Relaxed surfaces of YCa4O5 (I4/m)

Miller indices refer to the conventional cell with roughly a = 7.6 Å, c = 4.8 Å. A slab's termination, or an adsorbate's site, needn't be the most stable one. Unless it was free, the lattice is the bulk crystal's, which may come from another functional.

A (001) slab (20 Ca, 25 O and 5 Y atoms), relaxed in r2SCAN:
50
Lattice="7.572 0 0 0 7.572 0 0 0 24.8686" pbc="T T F"
Ca 3.033 1.506 7.514
Ca 6.066 3.033 7.514
Ca 1.506 4.539 7.514
Ca 4.539 6.066 7.514
Y 0 0 7.553
O 5.391 0.718 7.738
O 0.718 2.181 7.738
O 6.854 5.391 7.738
O 2.181 6.854 7.738
O 3.786 3.786 7.798
O 0 0 10.05
Ca 5.288 0.745 10.022
O 3.056 1.578 10.024
Ca 0.745 2.284 10.022
O 5.994 3.056 10.024
Y 3.786 3.786 10.013
O 1.578 4.516 10.024
Ca 6.827 5.288 10.022
O 4.516 5.994 10.024
Ca 2.284 6.827 10.022
Y 0 0 12.434
O 5.359 0.734 12.434
Ca 3.038 1.503 12.434
O 0.734 2.213 12.434
Ca 6.069 3.038 12.434
O 3.786 3.786 12.434
Ca 1.503 4.534 12.434
O 6.838 5.359 12.434
Ca 4.534 6.069 12.434
O 2.213 6.838 12.434
O 0 0 14.819
Ca 5.288 0.745 14.846
O 3.056 1.578 14.845
Ca 0.745 2.284 14.846
O 5.994 3.056 14.845
O 1.578 4.516 14.845
Ca 6.827 5.288 14.846
O 4.516 5.994 14.845
Ca 2.284 6.827 14.846
Y 3.786 3.786 14.856
O 5.391 0.718 17.13
O 0.718 2.181 17.13
O 3.786 3.786 17.071
O 6.854 5.391 17.13
O 2.181 6.854 17.13
Y 0 0 17.315
Ca 3.033 1.506 17.355
Ca 6.066 3.033 17.355
Ca 1.506 4.539 17.355
Ca 4.539 6.066 17.355

A (310) slab (20 Ca, 25 O and 5 Y atoms), relaxed in r2SCAN:
50
Lattice="4.7843 0 0 2.3922 11.9724 0 0 0 24.9922" pbc="T T F"
Ca 2.392 9.552 7.548
Ca 2.392 4.821 7.565
Ca 4.784 7.169 7.578
Ca 4.784 11.962 7.553
Y 4.784 2.397 7.675
O 4.784 0.119 7.797
O 2.392 2.395 7.798
O 4.784 4.689 7.79
O 2.392 7.176 7.774
O 4.784 9.576 7.859
O 4.784 2.396 9.981
Ca 0 0 10.09
Ca 2.392 2.386 10.096
Ca 4.784 4.818 10.077
Ca 2.392 7.17 10.058
O 4.784 7.251 10.083
O 2.392 9.583 10.077
Y 4.784 9.576 10.076
O 4.784 11.899 10.103
O 2.392 4.787 10.173
O 4.784 9.573 12.433
Ca 2.392 0.017 12.488
Ca 4.784 2.391 12.486
O 2.392 2.45 12.488
Y 2.392 4.789 12.496
O 4.784 4.789 12.496
O 2.392 7.128 12.504
Ca 4.784 7.187 12.507
Ca 2.392 9.561 12.504
O 4.784 0.005 12.559
O 2.392 4.791 14.82
Y 0 0.002 14.917
O 4.784 2.327 14.909
Ca 2.392 2.408 14.934
Ca 4.784 4.76 14.915
Ca 2.392 7.192 14.896
Ca 4.784 9.578 14.903
O 2.392 9.652 14.89
O 4.784 11.967 14.915
O 4.784 7.182 15.011
O 0 0.002 17.133
O 2.392 2.402 17.219
O 4.784 4.888 17.202
O 2.392 7.183 17.194
O 4.784 9.459 17.195
Y 4.784 7.181 17.317
Ca 2.392 0.026 17.445
Ca 4.784 2.409 17.415
Ca 2.392 4.757 17.428
Ca 2.392 9.588 17.44

A (100) slab (12 Ca, 15 O and 3 Y atoms), relaxed in r2SCAN with the first 10 atoms held:
30
Lattice="4.7843 0 0 0 7.572 0 0 0 25.8989" pbc="T T F"
Ca 2.392 6.826 11.436
O 0 6.833 11.5
O 2.392 4.525 12.149
Ca 0 4.532 12.212
O 0 2.218 12.979
Ca 2.392 2.281 12.971
Y 0 0 13.717
O 2.392 0 13.717
Ca 2.392 5.291 14.463
O 0 5.354 14.456
Ca 0 2.756 7.462
O 2.392 2.739 7.883
Ca 2.392 0.551 8.262
O 0 0.714 8.513
Ca 0 6.078 9.049
O 2.392 6 9.349
O 0 3.787 9.849
Y 2.392 3.766 9.765
Ca 0 1.499 10.638
O 2.392 1.592 10.734
Ca 0 3.013 15.268
O 2.392 3.079 15.347
O 0 0.705 15.868
Ca 2.392 0.739 16.238
O 2.392 5.967 16.601
Ca 0 6.098 16.846
O 0 3.806 17.413
Y 2.392 3.925 17.552
O 2.392 1.899 18.198
Ca 0 1.77 18.666

A (110) slab (12 Ca, 15 O and 3 Y atoms), relaxed in r2SCAN:
30
Lattice="4.7843 0 0 2.3922 5.3542 0 0 0 30.2891" pbc="T T F"
Ca 4.784 1.385 7.435
O 2.392 1.235 7.887
Ca 2.392 3.283 8.645
O 4.784 3.253 8.883
Y 2.392 0.029 9.652
O 4.784 0.035 9.747
O 2.392 2.094 10.861
Ca 4.784 2.151 10.874
Ca 2.392 4.273 11.915
O 4.784 4.324 11.876
Ca 2.392 1.079 12.992
O 4.784 1.043 13.058
Ca 4.784 3.216 14.061
O 2.392 3.27 14.088
Y 0 0 15.145
O 2.392 0 15.145
Ca 2.392 2.139 16.229
O 4.784 2.084 16.201
O 2.392 4.312 17.231
Ca 4.784 4.276 17.298
O 2.392 1.03 18.413
Ca 4.784 1.081 18.374
Ca 2.392 3.203 19.415
O 4.784 3.26 19.428
O 2.392 5.32 20.542
Y 4.784 5.325 20.637
O 2.392 2.102 21.406
Ca 4.784 2.071 21.645
O 4.784 4.119 22.402
Ca 2.392 3.97 22.854
